Relaxed surfaces of Te15Cr6Zn2Al4 (P31m)

Miller indices refer to the conventional cell with roughly a = 7.1 Å, c = 17.1 Å. A slab's termination, or an adsorbate's site, needn't be the most stable one. Unless it was free, the lattice is the bulk crystal's, which may come from another functional.

A (0001) slab (4 Al, 6 Cr, 15 Te and 2 Zn atoms, net moment 22 μB), relaxed in r2SCAN+rVV10 with the first 9 atoms held:
27
Lattice="7.1747 0 0 -3.5874 6.2135 0 0 0 27.7029" pbc="T T F"
Cr 2.376 0 12.222
Cr -1.188 2.058 12.222
Cr 2.399 4.156 12.222
Te 4.774 0 13.856
Te 1.201 2.079 13.856
Te -2.387 4.134 13.856
Cr 2.375 0 15.497
Cr -1.187 2.057 15.497
Cr 2.4 4.157 15.497
Te 2.404 0 7.137
Te -1.202 2.082 7.137
Te 2.385 4.132 7.137
Al 3.587 2.071 8.233
Al 0 4.142 8.233
Zn 0 0 8.264
Te 0 0 10.866
Te 3.587 2.071 10.855
Te 0 4.142 10.855
Te 0 0 16.845
Te 3.587 2.071 16.854
Te 0 4.142 16.854
Zn 0 0 19.443
Al 3.587 2.071 19.472
Al 0 4.142 19.472
Te 4.77 0 20.567
Te 1.202 2.082 20.567
Te -2.385 4.131 20.567
